Relaxed point defects in ScTaN2 (P63/mmc)

Each is one defect in a periodic cell, named by the atoms that it adds and removes. Nearby atoms may have rearranged, and its site needn't be the most stable one. Unless it was free, the lattice is the bulk crystal's, which may come from another functional.

One interstitial Mg atom (MgN36Sc18Ta18, net moment 0.9 μB), relaxed in r2SCAN with the lattice free:
73
Lattice="4.6107 7.9859 0 4.6107 -7.9859 0 0 0 -10.6971" pbc="T T T"
Sc 6.149 -4.979 -10.55
Sc 3.377 -0.178 -10.55
Sc 8.921 -0.178 -10.55
N 1.538 0.884 -9.354
N 6.149 3.546 -9.374
N 4.571 -4.412 -9.33
N 3.078 -1.828 -9.33
N 6.149 -1.778 -9.349
N 4.657 0.906 -9.33
N 7.641 0.906 -9.33
N 3.117 3.574 -9.33
N 4.609 6.158 -9.33
Ta 4.608 -6.212 -8.017
Ta 3.069 -3.556 -8.018
Ta 6.149 -3.536 -7.999
Ta 1.538 -0.895 -8.017
Ta 4.627 -0.899 -7.999
Ta 7.672 -0.899 -7.999
Ta 3.079 1.774 -8.017
Ta 6.149 1.778 -8.018
Ta 4.618 4.43 -8.018
N 4.608 -4.435 -6.682
N 3.077 -1.784 -6.682
N 6.149 -1.778 -6.685
N 1.538 0.884 -6.703
N 4.618 0.885 -6.682
N 7.68 0.885 -6.682
N 6.149 3.546 -6.685
N 3.08 3.551 -6.682
N 4.61 6.202 -6.682
Sc 6.149 -5.317 -5.389
Sc 3.084 -0.009 -5.389
Sc 9.214 -0.009 -5.389
Sc 4.616 2.661 -5.358
Sc 7.682 2.661 -5.358
Sc 6.149 5.316 -5.358
Sc 4.61 -2.667 -5.344
Sc 6.149 -0.001 -5.344
Sc 3.078 5.319 -5.344
N 4.591 -6.202 -4.077
N 1.538 -0.916 -4.077
N 3.097 1.784 -4.077
N 3.073 -3.554 -4.024
N 6.149 -3.554 -4.042
N 4.611 -0.89 -4.042
N 7.687 -0.89 -4.042
N 6.149 1.774 -4.024
N 4.615 4.432 -4.024
Ta 1.538 0.884 -2.926
Ta 4.613 -4.437 -2.701
Ta 3.078 -1.779 -2.701
Ta 6.149 -1.778 -2.697
Ta 4.614 0.882 -2.701
Ta 7.684 0.882 -2.701
Ta 3.075 3.549 -2.701
Ta 6.149 3.546 -2.687
Ta 4.61 6.207 -2.701
N 4.616 -6.217 -1.373
N 6.149 -3.527 -1.382
N 1.538 -0.886 -1.373
N 4.634 -0.904 -1.382
N 7.664 -0.904 -1.382
N 3.071 1.769 -1.373
N 3.074 -3.553 -1.345
N 6.149 1.772 -1.345
N 4.613 4.433 -1.345
Mg 1.538 0.884 -0.576
Sc 4.619 -2.661 -0.015
Sc 7.679 -2.661 -0.015
Sc 6.149 -0.011 -0.015
Sc 4.617 2.661 -0.023
Sc 7.681 2.661 -0.023
Sc 6.149 5.315 -0.023
